Relaxed surfaces of HfC4Al4 (R-3m)

Miller indices refer to the conventional cell with roughly a = 3.3 Å, c = 32.9 Å. A slab's termination, or an adsorbate's site, needn't be the most stable one. Unless it was free, the lattice is the bulk crystal's, which may come from another functional.

A (0001) slab (4 Al, 4 C and 1 Hf atoms), relaxed in r2SCAN:
9
Lattice="3.3286 0 0 -1.6643 2.8827 0 0 0 24.1694" pbc="T T F"
Al 0 0 7.574
C 1.664 0.961 7.819
Al 1.664 0.961 9.783
C 0 1.922 10.738
Hf 0 0 12.085
C 1.664 0.961 13.431
Al 0 1.922 14.387
C 0 1.922 16.35
Al 0 0 16.595
